Relaxed crystal structures

Ni3MnCl8 (R-3m), relaxed in r2SCAN+U:
{"group": "R-3m", "cell": {"a": 7.085, "c": 18.174}, "sites": [["Mn", "3a", 0, 0, 0], ["Ni", "9e", 0.5, 0, 0], ["Cl", "6c", 0, 0, 0.2607], ["Cl", "18h", 0.1729, 0.8271, 0.0745]]}

Ni4MnCl10 (C2/m), relaxed in r2SCAN+U:
{"group": "C2/m", "cell": {"a": 6.11, "b": 17.66, "c": 6.383, "beta": 108.54}, "sites": [["Mn", "2a", 0, 0, 0], ["Ni", "4g", 0, 0.2014, 0], ["Ni", "4g", 0, 0.3989, 0], ["Cl", "4i", 0.7263, 0, 0.2248], ["Cl", "8j", 0.2468, 0.105, 0.2241], ["Cl", "8j", 0.7405, 0.1998, 0.2181]]}

NaMn2Cl6 (C2/m), relaxed in r2SCAN+U:
{"group": "C2/m", "cell": {"a": 6.559, "b": 10.716, "c": 6.13, "beta": 92.48}, "sites": [["Na", "2a", 0, 0, 0], ["Mn", "4h", 0, 0.3274, 0.5], ["Cl", "4i", 0.3657, 0, 0.2758], ["Cl", "8j", 0.177, 0.1803, 0.73]]}

Ni3MnCl8 (R-3m), relaxed in r2SCAN+U:
{"group": "R-3m", "cell": {"a": 7.037, "c": 17.877}, "sites": [["Mn", "3a", 0, 0, 0], ["Ni", "9d", 0.5, 0, 0.5], ["Cl", "6c", 0, 0, 0.2404], ["Cl", "18h", 0.1609, 0.8391, 0.0899]]}

Ni3MnCl8 (P2/m), relaxed in r2SCAN+U:
{"group": "P2/m", "cell": {"a": 6.13, "b": 7.087, "c": 6.385, "beta": 108.55}, "sites": [["Mn", "1a", 0, 0, 0], ["Ni", "1b", 0, 0.5, 0], ["Ni", "2j", 0.5, 0.2526, 0], ["Cl", "2m", 0.726, 0, 0.2245], ["Cl", "2n", 0.7409, 0.5, 0.2177], ["Cl", "4o", 0.2472, 0.2603, 0.2236]]}

Ni3MnCl8 (P2/m), relaxed in r2SCAN+U:
{"group": "P2/m", "cell": {"a": 12.29, "b": 3.536, "c": 6.397, "beta": 108.71}, "sites": [["Mn", "1a", 0, 0, 0], ["Ni", "1d", 0.5, 0, 0], ["Ni", "2n", 0.2544, 0.5, -0.002], ["Cl", "2m", 0.862, 0, 0.2248], ["Cl", "2n", 0.131, 0.5, 0.2285], ["Cl", "2m", 0.3721, 0, 0.2162], ["Cl", "2n", 0.6174, 0.5, 0.2185]]}
